Relaxed surfaces of TaMo2O8 (Cm)

Miller indices refer to the conventional cell with roughly a = 9.5 Å, b = 6.0 Å, c = 6.7 Å, beta = 97.1°. A slab's termination, or an adsorbate's site, needn't be the most stable one. Unless it was free, the lattice is the bulk crystal's, which may come from another functional.

A (112) slab (12 Mo, 48 O and 6 Ta atoms), relaxed in r2SCAN+U with the first 32 atoms held:
66
Lattice="11.1151 0 0 0.1079 12.1598 0 0 0 25.2743" pbc="T T F"
Mo 1.551 6.846 9.705
Mo 7.108 6.846 9.705
O 1.314 1.131 9.8
O 6.872 1.131 9.8
Ta 1.273 3.01 9.77
Ta 6.83 3.01 9.77
Mo 1.01 11.441 9.9
Mo 6.568 11.441 9.9
O 1.393 5.103 9.968
O 6.95 5.103 9.968
O 5.283 10.98 11.218
O 10.841 10.98 11.218
O 2.454 11.159 11.166
O 8.011 11.159 11.166
O 5.371 2.952 11.288
O 10.929 2.952 11.288
O 3.958 6.081 11.34
O 9.516 6.081 11.34
O 1.738 7.662 11.26
O 7.295 7.662 11.26
O 2.529 3.139 11.484
O 8.087 3.139 11.484
Mo 3.981 2.586 12.319
Mo 9.538 2.586 12.319
O 3.853 9.031 12.413
O 9.41 9.031 12.413
Ta 3.811 10.91 12.384
Ta 9.368 10.91 12.384
Mo 3.441 7.181 12.513
Mo 8.998 7.181 12.513
O 3.823 0.843 12.582
O 9.38 0.843 12.582
O 4.064 4.788 6.496
O 9.621 4.789 6.497
Mo 3.995 4.824 8.146
Mo 9.553 4.823 8.146
O 2.726 3.459 8.614
O 8.284 3.458 8.614
O 3.055 6.501 8.625
O 8.613 6.501 8.625
O 1.29 10.446 8.586
O 6.848 10.445 8.586
O 5.398 3.53 8.662
O 10.956 3.53 8.662
O 0.183 7.34 8.814
O 5.742 7.342 8.814
O 4.127 3.4 13.788
O 9.684 3.4 13.788
O 2.162 6.61 13.79
O 7.719 6.61 13.79
O 4.768 7.016 13.902
O 10.326 7.016 13.902
O 2.454 10.945 13.922
O 8.011 10.945 13.921
O 5.127 10.98 14.006
O 10.685 10.98 14.006
Ta 0.747 7.077 14.943
Ta 6.305 7.077 14.943
Mo 1.028 10.676 14.97
Mo 6.586 10.676 14.97
O 1.023 8.93 15.544
O 6.58 8.93 15.544
O 0.63 5.994 16.275
O 6.187 5.994 16.275
O 1.07 11.717 16.281
O 6.628 11.717 16.281

A (112) slab (12 Mo, 48 O and 6 Ta atoms), relaxed in r2SCAN+U with the first 14 atoms held:
66
Lattice="11.1151 0 0 0.1079 12.1598 0 0 0 25.2743" pbc="T T F"
O 4.064 4.788 6.495
O 9.621 4.789 6.495
Mo 3.995 4.824 8.144
Mo 9.553 4.823 8.144
O 2.726 3.459 8.612
O 8.284 3.458 8.612
O 3.055 6.501 8.623
O 8.613 6.501 8.623
O 1.29 10.446 8.584
O 6.848 10.445 8.584
O 5.398 3.53 8.661
O 10.956 3.53 8.661
O 0.183 7.34 8.812
O 5.742 7.342 8.812
O 1.298 1.213 9.48
O 6.856 1.213 9.48
Mo 1.558 6.777 9.675
Mo 7.116 6.777 9.675
Ta 1.262 3.097 9.803
Ta 6.819 3.097 9.803
Mo 1.312 11.54 9.853
Mo 6.869 11.54 9.853
O 1.226 5.147 10.296
O 6.783 5.147 10.295
O 2.799 11.15 10.934
O 8.357 11.15 10.934
O 1.989 7.851 11.019
O 7.547 7.851 11.019
O 5.573 11.214 11.186
O 11.131 11.214 11.186
O 5.528 2.827 11.341
O 11.085 2.827 11.341
O 2.619 3.031 11.323
O 8.176 3.032 11.323
O 4.156 6.075 11.362
O 9.714 6.074 11.362
O 4.134 9.036 12.233
O 9.692 9.036 12.233
Mo 4.033 2.538 12.311
Mo 9.59 2.538 12.311
Ta 4.077 10.905 12.311
Ta 9.635 10.905 12.311
Mo 3.494 7.217 12.416
Mo 9.052 7.217 12.417
O 3.87 0.797 12.689
O 9.427 0.797 12.689
O 1.997 6.71 13.474
O 7.555 6.709 13.474
O 4.083 3.446 13.723
O 9.64 3.446 13.723
O 2.574 10.759 13.728
O 8.131 10.759 13.728
O 4.586 7.041 14.011
O 10.144 7.041 14.012
O 5.279 10.974 13.994
O 10.836 10.975 13.994
Ta 0.721 7.068 14.814
Ta 6.278 7.068 14.814
Mo 1.22 10.604 14.879
Mo 6.778 10.603 14.879
O 1.121 8.869 15.489
O 6.678 8.869 15.489
O 0.793 5.906 16.08
O 6.35 5.906 16.08
O 1.412 11.669 16.159
O 6.97 11.669 16.159

A (112) slab with H added as an adsorbate (1 H, 12 Mo, 48 O and 6 Ta atoms, net moment 1 μB), relaxed in r2SCAN+U with the first 20 atoms held:
67
Lattice="11.1151 0 0 0.1079 12.1598 0 0 0 25.2743" pbc="T T F"
O 0.63 5.994 6.501
O 6.187 5.994 6.501
O 1.07 11.717 6.495
O 6.628 11.717 6.495
O 1.023 8.93 7.232
O 6.58 8.93 7.232
Ta 0.747 7.077 7.833
Ta 6.305 7.077 7.833
Mo 1.028 10.676 7.806
Mo 6.586 10.676 7.806
O 5.127 10.98 8.77
O 10.685 10.98 8.77
O 4.768 7.016 8.874
O 10.326 7.016 8.874
O 2.454 10.945 8.854
O 8.011 10.945 8.855
O 4.127 3.4 8.988
O 9.684 3.4 8.988
O 2.162 6.61 8.986
O 7.719 6.61 8.986
O 3.804 0.783 9.898
O 9.373 0.775 9.928
Mo 3.43 7.21 10.25
Mo 8.987 7.193 10.251
Mo 4.095 2.466 10.383
Mo 9.651 2.469 10.388
O 3.842 9.072 10.444
O 9.394 9.064 10.44
Ta 9.403 10.942 10.375
Ta 3.845 10.965 10.396
O 0.072 2.594 11.323
O 5.634 2.604 11.314
O 4.023 6.115 11.398
O 9.59 6.097 11.392
O 2.721 2.879 11.454
O 8.277 2.886 11.459
O 1.655 7.731 11.537
O 7.233 7.722 11.526
O 10.809 11.217 11.633
O 5.274 11.284 11.614
O 8.037 11.263 11.645
O 2.512 11.272 11.667
O 1.275 4.995 11.9
O 6.826 5 11.916
Mo 1.292 6.504 12.763
Mo 6.856 6.516 12.771
Ta 1.319 3.082 12.894
Ta 6.859 3.091 12.891
Mo 1.067 11.633 12.855
Mo 6.658 11.603 12.87
O 6.783 1.233 13.424
O 1.284 1.255 13.433
O 5.351 6.61 13.74
O 10.907 6.588 13.738
O 5.402 3.818 13.83
O 10.961 3.808 13.827
O 8.206 6.446 13.927
O 2.645 6.474 13.925
O 2.675 3.808 13.98
O 8.228 3.781 13.98
O 6.642 10.361 14
H 2.256 9.83 14.056
O 1.408 10.286 14.135
Mo 4.071 5.113 14.421
Mo 9.632 5.087 14.423
O 9.741 5.138 16.071
O 4.181 5.169 16.069

A (112) slab with H added as an adsorbate (1 H, 12 Mo, 48 O and 6 Ta atoms, net moment 1 μB), relaxed in r2SCAN+U with the first 14 atoms held:
67
Lattice="11.1151 0 0 0.1079 12.1598 0 0 0 25.2743" pbc="T T F"
O 4.064 4.788 6.495
O 9.621 4.789 6.495
Mo 3.995 4.824 8.144
Mo 9.553 4.823 8.144
O 2.726 3.459 8.612
O 8.284 3.458 8.612
O 3.055 6.501 8.623
O 8.613 6.501 8.623
O 1.29 10.446 8.584
O 6.848 10.445 8.584
O 5.398 3.53 8.661
O 10.956 3.53 8.661
O 0.183 7.34 8.812
O 5.742 7.342 8.812
O 1.263 1.211 9.471
O 6.841 1.214 9.496
Mo 1.561 6.782 9.672
Mo 7.12 6.784 9.671
Ta 1.27 3.1 9.812
Ta 6.81 3.107 9.814
Mo 1.303 11.545 9.848
Mo 6.858 11.543 9.855
O 1.235 5.155 10.307
O 6.796 5.156 10.295
O 2.009 7.878 11
O 7.548 7.859 11.019
O 2.753 11.125 10.973
O 8.319 11.137 10.971
O 11.101 11.193 11.159
O 5.529 11.257 11.171
O 5.51 2.89 11.326
O 2.654 2.968 11.28
O 8.174 3.021 11.338
O 11.092 2.836 11.357
O 4.152 6.076 11.353
O 9.698 6.065 11.358
O 4.168 9.04 12.249
O 9.69 9.023 12.242
Mo 4.051 2.512 12.338
Mo 9.595 2.529 12.316
Ta 4.059 10.925 12.322
Ta 9.632 10.897 12.312
Mo 3.497 7.238 12.391
Mo 9.041 7.212 12.409
O 3.75 0.779 12.729
O 9.443 0.784 12.694
O 1.991 6.692 13.437
O 7.536 6.717 13.472
O 9.646 3.425 13.737
O 2.592 10.681 13.776
O 8.146 10.749 13.763
O 4.333 3.384 13.96
O 4.557 6.981 14.009
O 10.134 7.004 14.007
O 10.858 10.943 13.984
O 5.295 11.021 13.985
H 3.76 4.055 14.358
Ta 0.718 7.025 14.786
Ta 6.254 7.067 14.803
Mo 1.218 10.549 14.898
Mo 6.772 10.609 14.886
O 1.1 8.81 15.505
O 6.627 8.87 15.481
O 0.835 5.814 16.007
O 6.328 5.897 16.064
O 1.404 11.615 16.18
O 6.964 11.661 16.177

A (112) slab with H added as an adsorbate (1 H, 12 Mo, 48 O and 6 Ta atoms, net moment 1 μB), relaxed in r2SCAN+U with the first 14 atoms held:
67
Lattice="11.1151 0 0 0.1079 12.1598 0 0 0 25.2743" pbc="T T F"
O 4.064 4.788 6.495
O 9.621 4.789 6.495
Mo 3.995 4.824 8.144
Mo 9.553 4.823 8.144
O 2.726 3.459 8.612
O 8.284 3.458 8.612
O 3.055 6.501 8.623
O 8.613 6.501 8.623
O 1.29 10.446 8.584
O 6.848 10.445 8.584
O 5.398 3.53 8.661
O 10.956 3.53 8.661
O 0.183 7.34 8.812
O 5.742 7.342 8.812
O 1.217 1.193 9.532
O 6.915 1.201 9.479
Mo 1.581 6.777 9.649
Mo 7.115 6.789 9.656
Ta 1.306 3.127 9.758
Ta 6.794 3.114 9.768
Mo 6.937 11.546 9.845
Mo 1.266 11.53 9.863
O 1.254 5.139 10.298
O 6.786 5.165 10.293
O 2.052 7.851 11.023
O 7.59 7.899 11.017
O 2.683 11.156 11.049
O 5.488 11.281 11.032
O 8.248 11.056 11.149
O 11.018 11.09 11.138
O 5.54 2.783 11.344
O 2.63 2.972 11.325
O 8.198 3.044 11.324
O 11.074 2.892 11.378
O 9.679 6.145 11.381
O 4.245 6.084 11.491
O 4.211 9.055 12.128
Mo 4.043 2.511 12.314
Mo 9.6 2.598 12.318
Ta 4.109 10.925 12.258
Mo 3.494 7.284 12.391
Mo 8.924 7.261 12.394
Ta 9.641 10.96 12.406
O 9.658 9.014 12.588
O 3.873 0.772 12.75
O 9.478 0.821 12.683
O 1.94 6.739 13.432
O 7.467 6.756 13.501
O 4.087 3.464 13.7
O 9.619 3.583 13.711
O 2.732 10.609 13.833
O 5.439 10.966 13.851
O 8.301 10.925 14.009
O 11.024 11.084 13.958
O 10.06 6.539 14.125
O 4.468 7.246 14.107
H 9.72 5.647 14.331
Ta 0.753 6.985 14.818
Ta 6.183 7.188 14.839
Mo 1.314 10.549 14.895
Mo 6.807 10.69 14.944
O 0.984 8.798 15.445
O 6.699 8.941 15.533
O 1.105 5.873 16.07
O 6.254 6.03 16.111
O 1.535 11.558 16.216
O 6.752 11.758 16.238

A (112) slab with H added as an adsorbate (1 H, 12 Mo, 48 O and 6 Ta atoms, net moment 1 μB), relaxed in r2SCAN+U with the first 14 atoms held:
67
Lattice="11.1151 0 0 0.1079 12.1598 0 0 0 25.2743" pbc="T T F"
O 4.064 4.788 6.495
O 9.621 4.789 6.495
Mo 3.995 4.824 8.144
Mo 9.553 4.823 8.144
O 2.726 3.459 8.612
O 8.284 3.458 8.612
O 3.055 6.501 8.623
O 8.613 6.501 8.623
O 1.29 10.446 8.584
O 6.848 10.445 8.584
O 5.398 3.53 8.661
O 10.956 3.53 8.661
O 0.183 7.34 8.812
O 5.742 7.342 8.812
O 1.256 1.195 9.52
O 6.88 1.203 9.479
Mo 1.555 6.772 9.669
Mo 7.115 6.772 9.675
Ta 1.259 3.077 9.796
Ta 6.821 3.091 9.797
Mo 1.153 11.509 9.873
Mo 6.914 11.524 9.87
O 1.244 5.144 10.29
O 6.782 5.138 10.309
O 5.328 11.251 10.861
O 2.003 7.866 10.999
O 7.577 7.89 10.968
O 2.557 11.112 11.066
O 10.858 11.206 11.076
O 5.52 2.784 11.337
O 2.614 3.015 11.324
O 8.173 3.028 11.326
O 9.734 6.082 11.292
O 8.098 11.17 11.289
O 11.075 2.873 11.351
O 4.181 6.057 11.393
O 4.166 9.022 12.103
Ta 4.054 10.896 12.193
Mo 4.025 2.498 12.301
Mo 9.591 2.615 12.337
Mo 8.99 7.144 12.379
Mo 3.491 7.24 12.372
O 9.591 9.08 12.515
Ta 9.575 10.914 12.475
O 3.835 0.753 12.679
O 9.461 0.899 12.764
O 1.935 6.697 13.388
O 7.473 6.787 13.542
O 5.53 10.965 13.647
O 4.082 3.397 13.72
O 9.619 3.612 13.718
O 2.806 10.612 13.869
O 11.09 11.113 13.876
O 4.477 7.155 14.041
O 10.075 6.426 14.147
O 8.362 10.979 14.14
H 9.708 5.553 14.383
Ta 0.743 6.946 14.781
Ta 6.188 7.191 14.832
Mo 1.331 10.539 14.86
Mo 6.764 10.72 14.899
O 0.956 8.787 15.352
O 6.609 8.992 15.507
O 1.155 5.892 16.064
O 6.282 6.044 16.115
O 1.5 11.51 16.217
O 6.54 11.803 16.16

A (112) slab with H added as an adsorbate (1 H, 12 Mo, 48 O and 6 Ta atoms, net moment 1 μB), relaxed in r2SCAN+U with the first 14 atoms held:
67
Lattice="11.1151 0 0 0.1079 12.1598 0 0 0 25.2743" pbc="T T F"
O 4.064 4.788 6.495
O 9.621 4.789 6.495
Mo 3.995 4.824 8.144
Mo 9.553 4.823 8.144
O 2.726 3.459 8.612
O 8.284 3.458 8.612
O 3.055 6.501 8.623
O 8.613 6.501 8.623
O 1.29 10.446 8.584
O 6.848 10.445 8.584
O 5.398 3.53 8.661
O 10.956 3.53 8.661
O 0.183 7.34 8.812
O 5.742 7.342 8.812
O 1.294 1.206 9.498
O 6.854 1.212 9.496
Mo 1.557 6.772 9.674
Mo 7.116 6.78 9.674
Ta 1.262 3.082 9.799
Ta 6.819 3.097 9.803
Mo 1.293 11.518 9.873
Mo 6.873 11.532 9.859
O 1.225 5.146 10.291
O 6.781 5.151 10.295
O 2.857 11.151 10.855
O 8.403 11.153 10.895
O 1.989 7.846 11.022
O 7.548 7.865 11.01
O 5.627 11.197 11.242
O 5.526 2.831 11.344
O 11.085 2.849 11.345
O 2.616 3.03 11.327
O 8.172 3.042 11.326
O 11.17 11.225 11.255
O 4.159 6.06 11.387
O 9.689 6.08 11.385
O 4.14 9.024 12.221
O 9.692 9.049 12.245
Mo 4.031 2.528 12.307
Mo 9.591 2.559 12.312
Ta 4.07 10.892 12.283
Ta 9.612 10.918 12.33
Mo 3.482 7.208 12.423
Mo 9.034 7.238 12.428
O 3.873 0.781 12.671
O 9.437 0.818 12.687
O 1.975 6.678 13.466
O 7.523 6.784 13.487
O 2.491 10.749 13.616
O 4.078 3.422 13.729
O 9.635 3.461 13.73
O 8.117 10.819 13.697
O 10.124 7.05 14.027
O 4.541 7.059 14.041
O 5.142 10.951 14.062
O 10.785 10.989 14.054
Ta 0.709 7.06 14.807
Ta 6.245 7.146 14.827
Mo 1.212 10.6 14.846
Mo 6.722 10.683 14.831
O 1.13 8.865 15.459
O 6.596 8.943 15.49
O 0.776 5.919 16.094
O 6.365 6.022 16.127
O 1.483 11.656 16.123
O 7.068 11.805 16.283
H 7.563 11.509 17.06

A (112) slab with H added as an adsorbate (1 H, 12 Mo, 48 O and 6 Ta atoms, net moment 1 μB), relaxed in r2SCAN+U with the first 20 atoms held:
67
Lattice="11.1151 0 0 0.1079 12.1598 0 0 0 25.2743" pbc="T T F"
O 0.63 5.994 6.501
O 6.187 5.994 6.501
O 1.07 11.717 6.495
O 6.628 11.717 6.495
O 1.023 8.93 7.232
O 6.58 8.93 7.232
Ta 0.747 7.077 7.833
Ta 6.305 7.077 7.833
Mo 1.028 10.676 7.806
Mo 6.586 10.676 7.806
O 5.127 10.98 8.77
O 10.685 10.98 8.77
O 4.768 7.016 8.874
O 10.326 7.016 8.874
O 2.454 10.945 8.854
O 8.011 10.945 8.855
O 4.127 3.4 8.988
O 9.684 3.4 8.988
O 2.162 6.61 8.986
O 7.719 6.61 8.986
O 3.786 0.781 9.929
O 9.332 0.784 9.899
Mo 3.427 7.192 10.253
Mo 8.991 7.214 10.252
Mo 4.13 2.465 10.386
Mo 9.698 2.455 10.377
O 3.831 9.061 10.442
O 9.413 9.08 10.435
Ta 3.854 10.948 10.384
Ta 9.411 10.959 10.381
O 0.171 2.534 11.211
O 5.733 2.585 11.199
O 4.021 6.112 11.426
O 9.629 6.141 11.397
O 8.385 2.907 11.526
O 1.614 7.698 11.469
O 7.282 7.759 11.536
O 2.836 2.902 11.558
O 2.482 11.249 11.65
O 5.264 11.26 11.616
O 8.039 11.268 11.649
O 10.82 11.279 11.612
O 1.269 4.956 11.888
O 6.876 5.029 11.926
Mo 1.268 6.487 12.718
Ta 6.888 3.098 12.836
Mo 6.931 6.549 12.792
Ta 1.306 3.055 12.896
Mo 1.095 11.571 12.871
Mo 6.655 11.607 12.867
O 1.213 1.197 13.426
O 6.771 1.249 13.39
O 5.307 3.791 13.634
O 10.853 3.734 13.702
O 2.667 6.488 13.826
O 10.931 6.531 13.758
O 5.467 6.672 13.777
O 8.142 3.792 14.046
O 8.283 6.458 13.957
O 1.095 10.319 13.989
O 6.677 10.383 14.014
O 2.525 3.76 14.094
Mo 4.052 5.103 14.21
Mo 9.628 5.043 14.431
O 4.103 5.037 16.066
O 9.816 5.042 16.074
H 3.478 4.401 16.444

A (112) slab with H added as an adsorbate (1 H, 12 Mo, 48 O and 6 Ta atoms, net moment 1 μB), relaxed in r2SCAN+U with the first 20 atoms held:
67
Lattice="11.1151 0 0 0.1079 12.1598 0 0 0 25.2743" pbc="T T F"
O 0.63 5.994 6.501
O 6.187 5.994 6.501
O 1.07 11.717 6.495
O 6.628 11.717 6.495
O 1.023 8.93 7.232
O 6.58 8.93 7.232
Ta 0.747 7.077 7.833
Ta 6.305 7.077 7.833
Mo 1.028 10.676 7.806
Mo 6.586 10.676 7.806
O 5.127 10.98 8.77
O 10.685 10.98 8.77
O 4.768 7.016 8.874
O 10.326 7.016 8.874
O 2.454 10.945 8.854
O 8.011 10.945 8.855
O 4.127 3.4 8.988
O 9.684 3.4 8.988
O 2.162 6.61 8.986
O 7.719 6.61 8.986
O 3.801 0.775 9.894
O 9.359 0.777 9.893
Mo 3.426 7.198 10.258
Mo 8.984 7.207 10.253
Mo 4.088 2.458 10.376
Mo 9.643 2.46 10.381
Ta 3.858 10.949 10.385
Ta 9.414 10.957 10.384
O 3.841 9.07 10.457
O 9.399 9.075 10.451
O 0.059 2.586 11.325
O 5.625 2.597 11.306
O 2.709 2.871 11.447
O 4.034 6.096 11.389
O 9.596 6.12 11.4
O 8.266 2.861 11.456
O 1.668 7.696 11.513
O 7.234 7.721 11.532
O 2.482 11.278 11.645
O 5.264 11.272 11.619
O 8.037 11.285 11.644
O 10.821 11.278 11.622
O 1.226 4.973 11.878
O 6.844 4.989 11.898
Mo 1.267 6.482 12.751
Mo 6.867 6.497 12.768
Ta 1.311 3.085 12.879
Ta 6.848 3.09 12.881
Mo 1.102 11.603 12.871
Mo 6.656 11.606 12.873
O 1.234 1.229 13.43
O 6.75 1.233 13.437
O 5.36 6.567 13.736
O 5.384 3.832 13.792
O 10.902 6.574 13.764
O 2.703 3.791 13.947
O 10.971 3.79 13.852
O 2.639 6.395 13.884
O 8.212 6.433 13.938
O 8.223 3.77 13.983
O 1.12 10.363 14.003
O 6.656 10.365 14.005
Mo 4.063 5.111 14.44
Mo 9.627 5.072 14.434
O 9.733 5.116 16.086
O 4.157 5.202 16.247
H 3.526 4.982 16.939

A (112) slab with H added as an adsorbate (1 H, 12 Mo, 48 O and 6 Ta atoms, net moment 1 μB), relaxed in r2SCAN+U with the first 14 atoms held:
67
Lattice="11.1151 0 0 0.1079 12.1598 0 0 0 25.2743" pbc="T T F"
O 4.064 4.788 6.495
O 9.621 4.789 6.495
Mo 3.995 4.824 8.144
Mo 9.553 4.823 8.144
O 2.726 3.459 8.612
O 8.284 3.458 8.612
O 3.055 6.501 8.623
O 8.613 6.501 8.623
O 1.29 10.446 8.584
O 6.848 10.445 8.584
O 5.398 3.53 8.661
O 10.956 3.53 8.661
O 0.183 7.34 8.812
O 5.742 7.342 8.812
O 1.276 1.207 9.461
O 6.849 1.213 9.456
Mo 1.555 6.782 9.663
Mo 7.134 6.777 9.651
Ta 1.241 3.118 9.764
Ta 6.86 3.137 9.763
Mo 1.348 11.555 9.837
Mo 6.941 11.566 9.825
O 6.814 5.135 10.303
O 1.232 5.152 10.298
O 2.816 11.15 10.953
O 8.385 11.197 10.997
O 2.006 7.838 11.051
O 7.587 7.841 11.054
O 5.611 11.205 11.142
O 11.171 11.206 11.194
O 2.634 2.996 11.312
O 5.534 2.807 11.362
O 11.094 2.824 11.355
O 8.199 2.962 11.351
O 4.22 6.098 11.389
O 9.733 6.081 11.412
O 4.182 9.034 12.186
O 9.708 9.056 12.245
Mo 4.041 2.517 12.3
Mo 9.623 2.536 12.335
Ta 4.147 10.931 12.264
Ta 9.691 10.94 12.318
Mo 3.514 7.254 12.377
Mo 9.024 7.266 12.368
O 3.881 0.756 12.709
O 9.526 0.79 12.775
O 1.984 6.622 13.474
O 7.605 6.762 13.553
O 4.063 3.447 13.708
O 9.697 3.493 13.73
O 2.641 10.643 13.758
O 8.213 10.774 13.802
O 4.551 7.134 14.037
O 10.263 7.085 13.995
O 10.93 10.889 14.032
O 5.349 10.964 13.962
Ta 0.754 6.946 14.779
Ta 6.259 7.129 14.817
Mo 1.3 10.472 14.888
Mo 6.821 10.631 14.895
O 1.181 8.67 15.461
O 6.692 8.9 15.527
O 0.743 5.628 16.101
O 6.309 5.985 16.108
O 1.508 11.497 16.202
O 6.962 11.715 16.173
H 0.199 4.871 16.332

A (112) slab with H added as an adsorbate (1 H, 12 Mo, 48 O and 6 Ta atoms, net moment 1 μB), relaxed in r2SCAN+U with the first 14 atoms held:
67
Lattice="11.1151 0 0 0.1079 12.1598 0 0 0 25.2743" pbc="T T F"
O 4.064 4.788 6.495
O 9.621 4.789 6.495
Mo 3.995 4.824 8.144
Mo 9.553 4.823 8.144
O 2.726 3.459 8.612
O 8.284 3.458 8.612
O 3.055 6.501 8.623
O 8.613 6.501 8.623
O 1.29 10.446 8.584
O 6.848 10.445 8.584
O 5.398 3.53 8.661
O 10.956 3.53 8.661
O 0.183 7.34 8.812
O 5.742 7.342 8.812
O 6.861 1.219 9.418
O 1.333 1.231 9.491
Mo 7.118 6.778 9.662
Mo 1.563 6.905 9.726
Ta 6.81 3.105 9.784
Ta 1.286 3.243 9.82
Mo 1.419 11.589 9.818
Mo 6.995 11.567 9.815
O 1.323 5.111 10.298
O 6.803 5.148 10.292
O 2.888 11.13 10.934
O 8.465 11.203 10.943
O 7.562 7.861 11.021
O 5.685 11.226 11.142
O 2.119 7.825 11.229
O 0.128 11.232 11.195
O 5.537 2.8 11.34
O 8.183 2.955 11.336
O 9.663 6.071 11.319
O 11.072 2.802 11.364
O 2.632 2.949 11.379
O 4.367 6.075 11.472
O 4.32 9.009 12.173
O 9.753 9.045 12.186
Ta 4.209 10.882 12.243
Mo 4.059 2.48 12.329
Mo 9.608 2.521 12.332
Mo 9.062 7.272 12.339
Ta 9.76 10.943 12.286
Mo 3.615 7.225 12.429
O 3.925 0.731 12.724
O 9.524 0.77 12.777
O 2.125 6.487 13.546
O 7.663 6.865 13.564
O 4.102 3.393 13.746
O 9.678 3.482 13.723
O 2.693 10.58 13.717
O 8.255 10.738 13.747
O 10.373 7.011 13.863
O 10.978 10.859 14.005
O 5.398 10.97 13.959
O 4.619 7.214 14.14
Ta 0.82 6.87 14.745
Mo 1.352 10.412 14.846
Ta 6.338 7.206 14.875
Mo 6.887 10.673 14.876
O 1.22 8.612 15.405
O 6.765 8.973 15.594
O 0.719 5.593 16.102
O 7.067 11.817 16.094
O 6.429 6.048 16.151
O 1.579 11.421 16.169
H 0.156 4.849 16.328

A (112) slab (12 Mo, 48 O and 6 Ta atoms), relaxed in r2SCAN+U with the first 14 atoms held:
66
Lattice="11.1151 0 0 0.1079 12.1598 0 0 0 25.2743" pbc="T T F"
O 4.064 4.788 6.495
O 9.621 4.789 6.495
Mo 3.995 4.824 8.144
Mo 9.553 4.823 8.144
O 2.726 3.459 8.612
O 8.284 3.458 8.612
O 3.055 6.501 8.623
O 8.613 6.501 8.623
O 1.29 10.446 8.584
O 6.848 10.445 8.584
O 5.398 3.53 8.661
O 10.956 3.53 8.661
O 0.183 7.34 8.812
O 5.742 7.342 8.812
O 1.249 1.206 9.451
O 6.801 1.202 9.452
Mo 1.557 6.771 9.674
Mo 7.114 6.771 9.675
Ta 1.262 3.081 9.794
Ta 6.819 3.073 9.792
Mo 1.339 11.532 9.861
Mo 6.906 11.523 9.869
O 1.239 5.14 10.294
O 6.798 5.139 10.292
O 5.327 11.236 10.872
O 10.892 11.234 10.889
O 1.98 7.848 11.022
O 7.539 7.848 11.023
O 2.567 11.234 11.244
O 2.63 2.949 11.305
O 8.188 2.943 11.304
O 8.131 11.25 11.254
O 5.543 2.868 11.354
O 11.1 2.869 11.352
O 4.166 6.094 11.374
O 9.727 6.1 11.378
O 4.1 9.07 12.182
O 9.652 9.077 12.194
Mo 4.057 2.546 12.319
Mo 9.615 2.551 12.32
Ta 4.134 10.936 12.301
Ta 9.698 10.941 12.318
Mo 3.495 7.247 12.411
Mo 9.052 7.25 12.415
O 3.996 0.808 12.751
O 9.56 0.815 12.762
O 2.014 6.738 13.493
O 7.573 6.739 13.498
O 5.697 10.933 13.632
O 4.06 3.494 13.705
O 9.616 3.51 13.7
O 0.138 10.936 13.654
O 4.605 7.134 14.001
O 10.164 7.139 14.004
O 2.98 10.779 14.034
O 8.534 10.79 14.043
Ta 0.734 7.127 14.82
Ta 6.288 7.131 14.821
Mo 1.409 10.629 14.865
Mo 6.955 10.636 14.858
O 1.179 8.918 15.5
O 6.724 8.926 15.495
O 0.774 5.963 16.085
O 6.328 5.973 16.09
O 1.311 11.738 16.118
O 6.831 11.749 16.106
